Relaxed point defects in Ag2Ga3Mg2NaS8 (P2)

Each is one defect in a periodic cell, named by the atoms that it adds and removes. Nearby atoms may have rearranged, and its site needn't be the most stable one. Unless it was free, the lattice is the bulk crystal's, which may come from another functional.

One interstitial Ga atom (Ag8Ga13Mg8Na4S32, charge +1), relaxed in r2SCAN:
65
Lattice="0.0429 0 -11.469 0.0214 -10.8605 -5.7345 -11.4415 0 -5.7316" pbc="T T T"
Ag -11.299 -8.209 -20.112
S -7.269 -9.539 -18.637
S -9.94 -6.949 -18.386
Ga -8.487 -8.314 -17.198
Ga -2.818 -8.299 -17.214
Ga -5.649 -5.588 -17.216
Na -8.556 -2.806 -17.185
S -7.098 -6.926 -15.982
S -4.101 -9.542 -15.833
S -4.386 -4.394 -15.762
S -10.15 -4.4 -15.71
S -9.646 -9.498 -15.633
S -7.17 -1.355 -15.507
Ag -5.62 -8.208 -14.358
Mg -8.543 -5.706 -14.358
Mg -5.635 -2.793 -14.363
Mg -2.792 -5.641 -14.331
Mg -11.396 -2.787 -14.309
Ga -8.518 -0.005 -14.344
Ga -8.368 -10.805 -14.106
S -1.692 -9.378 -13.058
S -9.952 -1.252 -13.078
S -4.232 -1.34 -13.084
S -6.853 -4.489 -13.034
S -1.167 -4.39 -12.922
S -7.147 -9.466 -12.769
S -9.95 -6.957 -12.704
S -4.21 -6.9 -12.683
Na -8.371 -3.022 -11.555
Ga -11.414 -5.638 -11.462
Ga -5.664 -5.602 -11.457
Na -2.775 -2.782 -11.453
Ag -5.733 -0.179 -11.47
Ga -8.524 -8.267 -11.426
Ga -2.845 -8.286 -11.444
Ga 0.041 -5.609 -11.435
Ag 0.008 -0.128 -11.415
Ga -10.039 -1.127 -10.406
S -7.139 -6.882 -10.198
S -1.415 -6.936 -10.204
S -9.77 -9.537 -10.04
S -4.066 -9.546 -10.027
S -10.151 -4.452 -9.996
S -4.437 -4.362 -10.013
S -7.209 -1.288 -9.779
S -1.426 -1.301 -9.755
Ga -2.909 -0.018 -8.666
Ag -0.005 -8.307 -8.596
Ag -5.691 -8.25 -8.608
Mg -2.827 -5.621 -8.599
Mg -11.374 -2.796 -8.562
Mg -5.704 -2.781 -8.602
Mg -8.564 -5.675 -8.547
S -4.25 -1.298 -7.407
S -9.948 -1.22 -7.331
S -6.96 -4.373 -7.187
S -1.202 -4.392 -7.183
S -1.618 -9.557 -7.145
S -4.241 -6.907 -6.992
Ag -0.663 -0.312 -6.079
Na -2.866 -2.813 -5.762
Ag -5.675 -0.239 -5.647
S -1.449 -6.935 -4.499
S -1.532 -1.346 -4.009
Ga -2.921 -0.022 -2.811

One interstitial Ga atom (Ag8Ga13Mg8Na4S32, charge +2, atomic moments summing to 0.7 μB), loosely relaxed in r2SCAN:
65
Lattice="0.0429 0 -11.469 0.0214 -10.8605 -5.7345 -11.4415 0 -5.7316" pbc="T T T"
Ag -11.314 -8.245 -20.11
Ga -8.471 -10.858 -20.048
S -7.239 -9.542 -18.633
S -9.957 -6.948 -18.405
Ga -8.468 -8.278 -17.242
Ga -2.818 -8.293 -17.221
Ga -5.653 -5.577 -17.224
Na -8.638 -2.749 -17.242
S -7.097 -6.931 -15.985
S -4.086 -9.567 -15.848
S -4.375 -4.394 -15.78
S -10.151 -4.39 -15.708
S -9.626 -9.479 -15.635
S -7.217 -1.394 -15.497
Ag -5.594 -8.218 -14.387
Mg -8.544 -5.703 -14.363
Mg -5.631 -2.813 -14.38
Mg -2.816 -5.654 -14.327
Mg -11.39 -2.811 -14.258
Ga -8.304 -10.708 -14.068
S -6.828 -4.522 -13.054
S -4.198 -1.365 -13.119
S -1.676 -9.438 -13.023
S -9.9 -1.277 -12.973
S -1.204 -4.412 -12.888
S -7.112 -9.423 -12.717
S -9.952 -6.943 -12.68
S -4.208 -6.934 -12.676
Na -8.362 -3.086 -11.59
Ga -5.661 -5.624 -11.46
Ag -5.692 -0.21 -11.485
Ag 0.029 -0.156 -11.451
Ga -2.837 -8.307 -11.437
Ga -8.54 -8.25 -11.381
Ga 0.033 -5.619 -11.414
Na -2.774 -2.768 -11.41
Ga -9.917 -0.992 -10.358
S -1.418 -6.953 -10.188
S -7.15 -6.871 -10.167
S -9.778 -9.585 -10.034
S -4.057 -9.585 -10.033
S -10.168 -4.384 -10.012
S -4.457 -4.364 -10.017
S -7.313 -1.252 -9.834
S -1.372 -1.299 -9.726
Ga -2.901 -0.034 -8.668
Ag -5.666 -8.26 -8.636
Ag 0.008 -8.283 -8.565
Mg -2.845 -5.621 -8.598
Mg -5.763 -2.808 -8.637
Mg -8.586 -5.639 -8.544
S -4.337 -1.277 -7.474
S -9.989 -1.164 -7.515
S -6.995 -4.351 -7.17
S -1.238 -4.38 -7.163
S -1.604 -9.56 -7.142
S -4.254 -6.915 -6.994
Ag -0.544 -0.317 -6.045
Na -2.925 -2.751 -5.792
Ga -0.004 -5.622 -5.724
Ag -5.693 -0.276 -5.611
S -1.447 -6.943 -4.484
S -1.48 -1.346 -4.03
Mg -0.015 -2.866 -2.825
Ga -2.888 -0.017 -2.812

S in place of one Na atom (Ag8Ga12Mg8Na3S33, charge +1), relaxed in r2SCAN:
64
Lattice="0.0429 0 -11.469 0.0214 -10.8605 -5.7345 -11.4415 0 -5.7316" pbc="T T T"
Ga -8.319 -10.825 -20.065
Ag -11.333 -8.301 -20.08
S -7.215 -9.446 -18.616
S -9.958 -6.92 -18.421
Ga -2.792 -8.328 -17.233
Ga -8.527 -8.249 -17.198
Ga -5.647 -5.588 -17.241
Na -8.526 -2.815 -17.191
Ag -11.382 -0.191 -17.226
S -7.103 -6.905 -15.98
S -4.032 -9.574 -15.809
S -9.82 -9.44 -15.773
S -4.403 -4.39 -15.78
S -10.135 -4.393 -15.675
S -7.096 -1.361 -15.509
Ag -5.663 -8.274 -14.377
Ga -8.673 -10.774 -14.317
Mg -8.529 -5.698 -14.294
Mg -2.793 -5.634 -14.341
Mg -5.664 -2.872 -14.289
Mg -11.287 -2.852 -14.123
S -4.125 -1.444 -13.122
S -7.305 -9.56 -12.929
S -1.645 -9.498 -12.94
S -6.969 -4.421 -12.932
S -1.185 -4.364 -12.922
S -9.801 -1.114 -12.821
S -9.98 -7.001 -12.696
S -4.23 -6.94 -12.737
Ag -5.525 -0.052 -11.655
Ga -8.541 -8.338 -11.46
Ga -2.855 -8.296 -11.461
Ga -5.706 -5.618 -11.533
Ag -0.163 -10.761 -11.362
Ga 0.037 -5.57 -11.448
Na -2.634 -2.704 -11.342
S -8.846 -2.127 -11.175
S -7.117 -6.973 -10.247
S -1.447 -6.9 -10.233
S -4.045 -9.613 -10.052
S -4.426 -4.386 -10.098
S -7.338 -1.131 -10.121
S -9.742 -9.616 -10.003
S -10.192 -4.543 -9.969
S -1.207 -1.274 -9.589
Mg -5.804 -2.864 -8.817
Ag -5.601 -8.248 -8.653
Mg -11.392 -2.83 -8.686
Ag -0.08 -8.246 -8.586
Mg -8.551 -5.732 -8.615
Mg -2.835 -5.603 -8.613
Ga -2.839 -0.052 -8.618
S -4.443 -1.291 -7.622
S -9.943 -1.35 -7.441
S -6.965 -4.39 -7.26
S -1.605 -9.621 -7.159
S -1.235 -4.4 -7.127
S -4.22 -6.915 -6.998
Na -2.995 -2.696 -5.857
Ga 0.01 -5.685 -5.711
Ag -5.705 -0.169 -5.74
S -1.45 -6.994 -4.48
S -1.474 -1.395 -4.133
Ga -2.833 -0.122 -2.884

S in place of one Na atom (Ag8Ga12Mg8Na3S33, charge -1), relaxed in r2SCAN:
64
Lattice="0.0429 0 -11.469 0.0214 -10.8605 -5.7345 -11.4415 0 -5.7316" pbc="T T T"
Ag -11.352 -8.173 -20.027
S -7.283 -9.528 -18.646
S -9.827 -6.801 -18.498
Ga -11.341 -5.538 -17.269
Ga -2.922 -8.399 -17.242
Ga -8.514 -8.236 -17.247
Ga -5.614 -5.595 -17.157
Ag -0.031 -10.832 -17.094
S -9.754 -9.529 -15.851
S -7.105 -6.904 -15.944
S -4.135 -9.675 -15.817
S -10.131 -4.36 -15.743
S -4.355 -4.391 -15.709
S -7.124 -1.287 -15.585
Ag -5.594 -8.231 -14.36
Mg -5.703 -2.784 -14.357
Ga -8.6 -10.763 -14.257
Mg -8.533 -5.596 -14.327
Mg -2.651 -5.582 -14.345
Mg -11.334 -2.763 -14.276
Ga -8.544 -0.079 -14.32
S -4.193 -1.335 -13.177
S -9.756 -1.447 -13.051
S -7.276 -9.455 -12.899
S -1.572 -9.53 -12.949
S -6.975 -4.322 -12.95
S -1.1 -4.247 -12.943
S -9.978 -7.003 -12.811
S -4.166 -6.869 -12.76
Ga -5.71 -5.548 -11.574
Ag -11.364 -0.226 -11.61
Ga -8.568 -8.268 -11.452
Ga -2.803 -8.292 -11.519
Na -2.781 -2.763 -11.473
Ag -5.788 -0.232 -11.547
S -7.145 -6.851 -10.282
S -1.398 -6.892 -10.312
S -4.032 -9.511 -10.064
S -4.46 -4.376 -10.056
S -9.77 -9.495 -9.988
S -8.701 -2.982 -9.967
S -10.592 -4.837 -9.924
S -1.399 -1.324 -9.757
S -7.241 -1.341 -9.723
Mg -8.439 -5.255 -8.805
Mg -11.087 -2.669 -8.82
Ag -5.754 -8.269 -8.686
Ag -0.029 -8.329 -8.725
Mg -2.89 -5.701 -8.688
Mg -5.673 -2.818 -8.581
Ga -2.836 -0.058 -8.603
S -4.24 -1.314 -7.39
S -1.294 -4.443 -7.314
S -10.049 -1.092 -7.307
S -1.652 -9.542 -7.213
S -6.88 -4.334 -7.097
S -4.302 -6.952 -7.002
Ga -0.121 -5.779 -5.922
Na -8.62 -2.715 -5.784
Na -2.8 -2.812 -5.748
Ag -5.7 -0.095 -5.748
S -1.549 -7.063 -4.57
S -1.386 -1.31 -4.125
Ga -2.826 -0.076 -2.928

S in place of one Ag atom (Ag7Ga12Mg8Na4S33, charge +3), loosely relaxed in r2SCAN:
64
Lattice="0.0429 0 -11.469 0.0214 -10.8605 -5.7345 -11.4415 0 -5.7316" pbc="T T T"
Ag -11.334 -8.255 -20.133
S -7.244 -9.577 -18.598
S -9.948 -6.957 -18.458
Ga -8.526 -8.31 -17.222
Ga -2.846 -8.235 -17.244
Ga -5.68 -5.598 -17.202
S -7.118 -6.962 -15.975
S -4.099 -9.562 -15.879
S -9.826 -9.503 -15.766
S -10.09 -4.453 -15.814
S -4.406 -4.406 -15.76
S -7.064 -1.336 -15.614
Ag -5.676 -8.28 -14.352
Mg -11.216 -2.891 -14.365
Ga -8.501 -10.63 -14.33
Ga -2.878 -10.619 -14.329
Mg -8.521 -5.697 -14.341
Mg -2.855 -5.687 -14.33
Mg -5.677 -2.842 -14.338
Ga -8.392 -0.144 -14.282
S -9.947 -1.298 -13.151
S -4.286 -1.338 -13.066
S -1.537 -9.486 -12.917
S -6.961 -4.409 -12.927
S -1.29 -4.436 -12.857
S -7.258 -9.548 -12.804
S -4.256 -6.961 -12.702
S -9.97 -6.939 -12.676
S -11.378 -10.764 -11.451
Ga -2.846 -8.303 -11.451
Ga 0.025 -5.663 -11.471
Ga -5.691 -5.594 -11.475
Na -8.596 -2.822 -11.469
Ga -8.51 -8.233 -11.44
Na -2.82 -2.734 -11.412
Ag -5.883 -0.296 -11.376
S -1.433 -6.954 -10.208
S -7.135 -6.905 -10.182
S -4.117 -9.601 -10.097
S -1.01 -1.047 -10.128
S -4.448 -4.366 -10.026
S -9.651 -9.526 -9.909
S -10.222 -4.361 -9.943
S -7.384 -1.368 -9.612
Ag -5.686 -8.313 -8.618
Ag -0.006 -8.255 -8.56
Mg -8.571 -5.632 -8.579
Mg -2.846 -5.62 -8.617
Mg -5.706 -2.803 -8.606
S -3.998 -1.393 -7.597
S -1.75 -9.503 -7.296
S -1.184 -4.359 -7.25
S -6.962 -4.372 -7.188
S -10.328 -1.056 -7.077
S -4.279 -6.902 -7.017
Ag -5.535 -0.298 -5.877
Na -8.576 -2.775 -5.764
Ag 0.001 -0.158 -5.76
Ga 0.014 -5.572 -5.729
Na -2.783 -2.807 -5.707
S -1.447 -6.936 -4.516
S -1.433 -1.275 -4.036
Ga -2.993 -0.117 -2.906
Mg -0.184 -2.886 -2.831

S in place of one Ag atom (Ag7Ga12Mg8Na4S33, charge +1), loosely relaxed in r2SCAN:
64
Lattice="0.0429 0 -11.469 0.0214 -10.8605 -5.7345 -11.4415 0 -5.7316" pbc="T T T"
S -9.775 -9.653 -21.358
S -7.265 -9.502 -18.643
S -9.962 -6.92 -18.471
Ga -2.825 -8.291 -17.286
Ga -8.55 -8.296 -17.224
Ga -5.693 -5.575 -17.236
Na -8.575 -2.764 -17.198
S -10.979 -0.349 -16.605
S -7.146 -6.911 -16.002
S -9.785 -9.49 -15.776
S -4.093 -9.466 -15.805
S -10.159 -4.412 -15.761
S -4.441 -4.393 -15.764
S -7.1 -1.326 -15.565
Ag -0.014 -8.199 -14.355
Mg -8.575 -5.698 -14.354
Ga -2.873 -10.672 -14.322
Ag -5.761 -8.246 -14.326
Mg -2.838 -5.62 -14.334
Mg -11.283 -2.821 -14.275
Mg -5.68 -2.816 -14.327
Ga -8.411 -0.169 -14.194
S -4.187 -1.367 -13.145
S -6.987 -4.421 -12.952
S -9.891 -1.343 -13.022
S -7.333 -9.59 -12.885
S -1.585 -9.482 -12.864
S -1.242 -4.344 -12.914
S -10.029 -6.976 -12.723
S -4.264 -6.922 -12.719
Ag -5.635 -0.148 -11.553
Ga -8.598 -8.325 -11.538
Ga -5.731 -5.612 -11.489
Ga 0.009 -5.598 -11.497
Ga -2.869 -8.269 -11.447
Na -8.52 -2.853 -11.385
Na -2.741 -2.652 -11.374
Ag -11.415 -0.112 -11.441
S -7.23 -6.964 -10.238
S -1.444 -6.906 -10.235
S -4.112 -9.564 -10.085
S -4.469 -4.372 -10.055
S -10.229 -4.397 -10.005
S -7.116 -1.247 -9.871
S -1.193 -1.07 -9.684
Mg -5.722 -2.757 -8.651
Ga -8.56 -0.026 -8.686
Ag -5.674 -8.251 -8.647
Ag -0.076 -8.331 -8.613
Mg -8.595 -5.615 -8.604
Mg -2.867 -5.627 -8.63
S -9.918 -1.329 -7.5
S -4.116 -1.345 -7.525
S -1.663 -9.587 -7.172
S -1.226 -4.381 -7.234
S -6.978 -4.347 -7.222
S -4.281 -6.889 -7.01
Ag -5.636 -0.215 -5.833
Ga -0.01 -5.604 -5.745
Na -2.848 -2.81 -5.742
S -1.483 -6.915 -4.527
S -1.491 -1.291 -4.116
Mg -0.042 -2.746 -2.902
Ga -2.887 -0.026 -2.889

S in place of one Mg atom (Ag8Ga12Mg7Na4S33, charge -2), relaxed in r2SCAN:
64
Lattice="0.0429 0 -11.469 0.0214 -10.8605 -5.7345 -11.4415 0 -5.7316" pbc="T T T"
Ag -11.314 -8.231 -19.954
S -7.278 -9.543 -18.616
S -9.899 -6.893 -18.378
Na -8.516 -2.891 -17.27
Ga -2.835 -8.362 -17.15
Ga -8.545 -8.272 -17.205
Ga -11.353 -5.669 -17.178
Ag 0.028 -10.855 -17.074
Ga -5.63 -5.562 -17.145
S -7.107 -6.93 -15.917
S -9.701 -9.581 -15.749
S -4.03 -9.614 -15.707
S -10.155 -4.404 -15.691
S -4.311 -4.397 -15.681
S -7.155 -1.351 -15.551
Ag -11.407 -8.35 -14.391
Mg -5.644 -2.784 -14.359
Ag -5.65 -8.262 -14.33
Mg -8.551 -5.671 -14.322
Mg -2.713 -5.65 -14.309
Mg -11.396 -2.829 -14.268
Ga -8.52 -0.049 -14.315
S -9.877 -1.357 -13.09
S -4.214 -1.317 -13.105
S -6.923 -4.397 -12.986
S -1.546 -9.583 -12.883
S -1.141 -4.396 -12.906
S -7.246 -9.501 -12.838
S -9.959 -6.998 -12.724
S -4.163 -6.934 -12.723
Ga -2.811 -8.359 -11.476
Ga -5.722 -5.651 -11.505
Na -2.768 -2.793 -11.464
Ag -5.71 -0.127 -11.474
Ga -8.467 -8.266 -11.386
Ag -11.383 -0.194 -11.434
Na -8.393 -2.792 -11.346
S -10.861 -3.901 -10.787
S -1.445 -6.976 -10.228
S -7.142 -6.85 -10.239
S -4.474 -4.365 -10.091
S -9.742 -9.497 -9.969
S -4.062 -9.548 -10.013
S -1.393 -1.336 -9.761
S -7.049 -1.236 -9.684
S -9.471 -4.252 -9.277
Ag -5.768 -8.217 -8.659
Mg -3.055 -5.792 -8.723
Mg -11.233 -2.754 -8.453
Mg -5.682 -2.837 -8.504
Ga -2.813 -0.106 -8.541
Ga -8.51 -0.011 -8.506
S -1.441 -4.522 -7.458
S -4.136 -1.408 -7.291
S -9.945 -1.135 -7.218
S -1.616 -9.527 -7.131
S -6.837 -4.413 -7.116
S -4.281 -7.003 -6.907
Ga -0.195 -5.756 -6.011
Ag -5.692 -0.191 -5.734
Na -2.613 -2.864 -5.648
S -1.425 -7 -4.501
S -1.374 -1.282 -3.926
Ga -2.849 -0.031 -2.829

S in place of one Mg atom (Ag8Ga12Mg7Na4S33, charge -4), loosely relaxed in r2SCAN:
64
Lattice="0.0429 0 -11.469 0.0214 -10.8605 -5.7345 -11.4415 0 -5.7316" pbc="T T T"
Ag -11.302 -8.198 -19.87
S -7.27 -9.428 -18.732
S -9.864 -6.872 -18.305
Ag -5.524 -10.783 -17.558
Ga -8.528 -8.338 -17.16
Ga -2.775 -8.371 -17.144
Ga -11.326 -5.646 -17.101
Ga -5.524 -5.655 -16.934
Ag -0.106 -10.843 -16.756
S -9.647 -9.714 -15.785
S -7.079 -7.044 -15.807
S -3.941 -9.633 -15.704
S -10.195 -4.362 -15.59
S -7.172 -1.362 -15.611
S -4.15 -4.501 -15.52
Ag -11.354 -8.473 -14.465
Mg -5.622 -2.812 -14.47
Ga -8.482 -0.019 -14.371
Mg -8.561 -5.69 -14.349
Ag -5.704 -8.543 -14.229
Mg -2.572 -5.752 -14.212
Mg -11.401 -2.981 -13.816
S -4.131 -1.415 -13.168
S -6.936 -4.37 -13.055
S -9.791 -1.283 -13.103
S -7.394 -9.727 -12.856
S -1.586 -9.621 -12.929
S -0.997 -4.397 -12.95
S -9.999 -7.013 -12.791
S -4.185 -6.996 -12.745
Ga -5.765 -5.656 -11.588
Ga -8.507 -8.35 -11.504
Ga -2.819 -8.409 -11.506
Ag -11.369 -0.138 -11.481
Na -2.724 -2.874 -11.408
Na -8.277 -2.668 -11.338
S -10.955 -3.716 -11.166
S -7.232 -6.838 -10.354
S -1.465 -7.031 -10.268
S -4.612 -4.41 -10.084
S -4.067 -9.551 -10
S -9.755 -9.444 -9.944
S -6.655 -0.867 -9.834
S -1.366 -1.518 -9.559
Ag -5.762 -8.1 -8.781
Mg -3.261 -5.993 -8.815
S -8.67 -3.094 -8.744
Mg -11.1 -2.74 -8.731
Ga -8.587 -0.65 -8.633
Mg -6.068 -2.872 -8.544
Ga -2.875 -0.236 -8.51
S -1.646 -4.774 -7.619
S -4.219 -1.544 -7.31
S -10.403 -0.867 -7.264
S -1.611 -9.552 -7.145
S -4.342 -7.095 -6.83
S -6.705 -4.304 -6.667
Ga -0.233 -5.677 -6.089
Na -8.839 -2.749 -5.954
Na -2.607 -3.051 -5.75
Ag -5.664 -0.185 -5.786
S -1.347 -6.997 -4.518
S -1.445 -1.324 -4.099
Ga -2.793 -0.076 -2.872

S in place of one Mg atom (Ag8Ga12Mg7Na4S33, charge -1, atomic moments summing to 0.7 μB), relaxed in r2SCAN:
64
Lattice="0.0429 0 -11.469 0.0214 -10.8605 -5.7345 -11.4415 0 -5.7316" pbc="T T T"
Ag -11.272 -8.27 -19.963
S -7.286 -9.555 -18.614
S -9.897 -6.907 -18.389
Na -8.499 -2.902 -17.258
Ga -2.828 -8.374 -17.171
Ga -8.545 -8.27 -17.2
Ga -11.345 -5.678 -17.18
Ga -5.622 -5.569 -17.152
Ag -11.377 -0.041 -17.08
S -7.1 -6.936 -15.927
S -9.719 -9.561 -15.741
S -4.036 -9.608 -15.722
S -10.155 -4.405 -15.701
S -4.312 -4.421 -15.674
S -7.142 -1.36 -15.554
Mg -5.641 -2.806 -14.358
Ga -8.479 -10.834 -14.263
Ag -5.647 -8.26 -14.334
Mg -8.545 -5.671 -14.337
Mg -2.727 -5.671 -14.296
Mg -11.4 -2.822 -14.293
Ga -8.507 -0.083 -14.312
S -9.892 -1.361 -13.095
S -4.22 -1.318 -13.11
S -6.929 -4.407 -12.976
S -1.551 -9.56 -12.887
S -1.132 -4.407 -12.918
S -7.249 -9.496 -12.83
S -9.967 -6.981 -12.716
S -4.184 -6.939 -12.704
Ga -2.812 -8.343 -11.468
Ga -5.726 -5.648 -11.488
Na -2.776 -2.805 -11.469
Ag -11.379 -0.163 -11.454
Ag -5.705 -0.121 -11.475
Ga -8.481 -8.26 -11.394
Na -8.366 -2.759 -11.385
S -10.77 -3.924 -10.72
S -1.441 -6.963 -10.223
S -7.183 -6.832 -10.211
S -4.472 -4.368 -10.077
S -9.741 -9.542 -9.99
S -4.075 -9.521 -10.002
S -1.397 -1.318 -9.774
S -7.061 -1.227 -9.694
S -9.419 -4.261 -9.217
Mg -3.02 -5.762 -8.701
Ag 0.014 -8.34 -8.639
Ag -5.799 -8.217 -8.648
Mg -5.679 -2.832 -8.507
Mg -11.331 -2.713 -8.462
Ga -2.815 -0.081 -8.547
S -1.408 -4.494 -7.4
S -4.155 -1.376 -7.315
S -9.93 -1.166 -7.258
S -1.6 -9.572 -7.13
S -6.831 -4.412 -7.121
S -4.267 -7.005 -6.919
Ga -0.204 -5.772 -5.969
Na -2.702 -2.847 -5.662
Ag -5.68 -0.179 -5.721
S -1.423 -7.025 -4.485
S -1.402 -1.271 -3.984
Ga -2.87 -0.033 -2.843

S in place of one Mg atom (Ag8Ga12Mg7Na4S33, charge -3, atomic moments summing to 0.7 μB), loosely relaxed in r2SCAN:
64
Lattice="0.0429 0 -11.469 0.0214 -10.8605 -5.7345 -11.4415 0 -5.7316" pbc="T T T"
Ag -11.268 -8.245 -19.912
S -7.267 -9.455 -18.719
S -9.876 -6.883 -18.339
Ag -5.503 -10.814 -17.546
Na -8.709 -2.779 -17.268
Ga -8.514 -8.308 -17.187
Ga -2.756 -8.392 -17.143
Ga -11.328 -5.647 -17.132
Ga -5.542 -5.662 -17.017
S -9.667 -9.676 -15.795
S -7.082 -7.031 -15.833
S -3.937 -9.661 -15.716
S -4.218 -4.484 -15.584
S -10.198 -4.386 -15.598
S -7.121 -1.353 -15.589
Ag -11.396 -8.435 -14.475
Mg -5.624 -2.821 -14.411
Ga -8.473 -0.042 -14.358
Ag -5.661 -8.491 -14.277
Mg -8.562 -5.701 -14.341
Mg -2.634 -5.737 -14.253
Mg -11.381 -2.998 -13.824
S -4.095 -1.429 -13.161
S -9.761 -1.327 -13.088
S -6.962 -4.37 -13.023
S -1.042 -4.405 -12.963
S -7.353 -9.696 -12.882
S -1.58 -9.609 -12.933
S -10.008 -7.037 -12.793
S -4.197 -6.99 -12.746
Ga -5.772 -5.659 -11.576
Ga -2.817 -8.398 -11.51
Ga -8.521 -8.341 -11.507
Ag -11.347 -0.146 -11.538
Na -2.717 -2.888 -11.383
Na -8.341 -2.735 -11.246
S -10.9 -3.783 -11.092
Ag -0.168 -0.009 -11.072
S -1.463 -7.014 -10.279
S -7.244 -6.85 -10.346
S -4.608 -4.407 -10.085
S -9.752 -9.515 -9.989
S -4.064 -9.535 -9.996
S -6.697 -0.976 -9.899
S -1.351 -1.53 -9.547
Ag -5.78 -8.106 -8.768
Mg -3.239 -5.967 -8.81
Mg -11.269 -2.764 -8.757
Ga -8.525 -0.371 -8.655
S -8.856 -2.843 -8.523
Mg -5.952 -2.827 -8.491
Ga -2.849 -0.227 -8.512
S -1.626 -4.757 -7.582
S -4.197 -1.514 -7.284
S -10.338 -0.913 -7.247
S -1.573 -9.592 -7.139
S -4.308 -7.123 -6.854
S -6.765 -4.408 -6.837
Ga -0.231 -5.702 -6.065
Ag -5.65 -0.176 -5.765
Na -2.606 -3.035 -5.733
S -1.355 -7.014 -4.504
S -1.438 -1.273 -4.134
Ga -2.808 -0.072 -2.885

S in place of one Mg atom (Ag8Ga12Mg7Na4S33, charge +1, atomic moments summing to 0.7 μB), relaxed in r2SCAN:
64
Lattice="0.0429 0 -11.469 0.0214 -10.8605 -5.7345 -11.4415 0 -5.7316" pbc="T T T"
S -7.243 -9.625 -18.647
S -9.944 -6.974 -18.453
Ag -11.231 -10.769 -17.501
Ga -8.465 -8.278 -17.289
Ga -5.682 -5.569 -17.196
Ga -2.886 -8.277 -17.112
Ag -0.079 -10.772 -16.929
S -7.112 -6.934 -15.97
S -9.728 -9.469 -15.834
S -10.182 -4.444 -15.756
S -4.093 -9.62 -15.739
S -4.387 -4.392 -15.75
S -7.212 -1.428 -15.636
Ga -8.418 -10.73 -14.472
Mg -5.708 -2.823 -14.389
Ga -8.495 -0.12 -14.352
Ag -11.408 -8.306 -14.328
Ag -5.702 -8.29 -14.338
Ag 0.042 -8.313 -14.337
Mg -8.553 -5.658 -14.349
Mg -2.818 -5.697 -14.299
S -9.895 -1.405 -13.159
S -4.185 -1.384 -13.165
S -7.272 -9.598 -12.853
S -1.652 -9.545 -12.912
S -1.224 -4.534 -12.923
S -6.943 -4.401 -12.936
S -9.952 -6.989 -12.728
S -4.273 -6.965 -12.691
Ga -8.537 -8.303 -11.475
Ga -11.403 -5.658 -11.45
Ga -0.015 -5.667 -11.47
Ga -5.702 -5.604 -11.465
Na -2.768 -2.894 -11.509
Ag -5.672 -0.226 -11.476
Ga -2.859 -8.302 -11.444
Na -8.596 -2.881 -11.404
S -1.451 -6.995 -10.177
S -7.144 -6.946 -10.225
S -4.111 -9.598 -10.055
S -9.734 -9.543 -9.996
S -10.19 -4.499 -10.01
S -4.458 -4.402 -9.998
S -7.174 -1.359 -9.769
S -1.47 -1.381 -9.778
Ag -5.715 -8.283 -8.613
Mg -8.605 -5.678 -8.612
Mg -2.86 -5.66 -8.572
Mg 0.02 -2.863 -8.595
Ga -2.878 -0.116 -8.574
Ga -2.95 -10.742 -8.456
Mg -5.68 -2.82 -8.538
S -10.181 -0.832 -7.422
S -4.144 -1.451 -7.297
S -7.011 -4.386 -7.18
S -1.232 -4.44 -7.169
S -1.66 -9.469 -7.089
S -4.298 -6.94 -6.954
Na -8.808 -2.772 -5.887
Ag -5.694 -0.289 -5.744
Na -2.613 -2.774 -5.532
S -1.46 -6.971 -4.469
S -1.211 -0.834 -4.034
S -0.008 -1.957 -2.828

S in place of one Ga atom (Ag8Ga11Mg8Na4S33, charge +1), loosely relaxed in r2SCAN:
64
Lattice="0.0429 0 -11.469 0.0214 -10.8605 -5.7345 -11.4415 0 -5.7316" pbc="T T T"
Ag -11.314 -8.289 -20.134
S -7.033 -9.544 -18.373
S -9.892 -6.977 -18.442
Ga -8.441 -8.306 -17.152
Ga -2.8 -8.314 -17.2
Ga -11.375 -5.635 -17.241
Ga -5.665 -5.597 -17.191
Na -8.505 -2.767 -17.209
S -7.108 -6.879 -15.907
S -9.732 -9.548 -15.766
S -10.122 -4.389 -15.783
S -4.008 -9.526 -15.723
S -4.452 -4.351 -15.723
S -7.227 -1.173 -15.418
Ag -11.397 -8.282 -14.37
Ag -5.682 -8.273 -14.328
Mg -8.556 -5.64 -14.328
Mg -2.832 -5.641 -14.332
S -8.562 -0.012 -14.343
Mg -5.666 -2.822 -14.231
S -9.879 -1.198 -13.266
S -4.179 -1.316 -13.166
S -7.337 -9.544 -12.91
S -1.564 -9.493 -12.913
S -6.981 -4.383 -12.889
S -1.194 -4.404 -12.944
S -9.992 -6.902 -12.745
S -4.25 -6.913 -12.697
Ag -0.108 -0.255 -11.65
Ga -8.624 -8.312 -11.519
Ga -2.823 -8.283 -11.473
Na -8.583 -2.757 -11.454
Na -2.823 -2.808 -11.46
Ag -11.394 -0.013 -11.48
Ga -5.72 -5.626 -11.435
Ag -5.537 -0.241 -11.334
S -10.021 -9.593 -10.299
S -7.199 -6.97 -10.227
S -1.406 -6.914 -10.238
S -4.075 -9.498 -10.029
S -10.181 -4.388 -10.028
S -4.459 -4.407 -9.995
S -7.154 -1.358 -9.791
S -1.451 -1.302 -9.782
Mg 0.002 -2.835 -8.709
Ag -5.745 -8.266 -8.559
Mg -8.571 -5.636 -8.599
Mg -2.827 -5.648 -8.601
Mg -5.682 -2.791 -8.574
Ga -8.556 -0.074 -8.607
Ga -2.836 -0.031 -8.548
S -9.953 -1.371 -7.425
S -4.251 -1.301 -7.339
S -1.633 -9.517 -7.215
S -6.957 -4.388 -7.179
S -1.204 -4.363 -7.212
S -4.238 -6.904 -6.953
Ga 0.009 -5.606 -5.741
Na -2.84 -2.814 -5.725
Ag -5.719 -0.013 -5.743
S -1.45 -6.913 -4.495
S -1.419 -1.285 -4.136
Mg -0.009 -2.791 -2.897
Ga -2.843 -0.03 -2.923
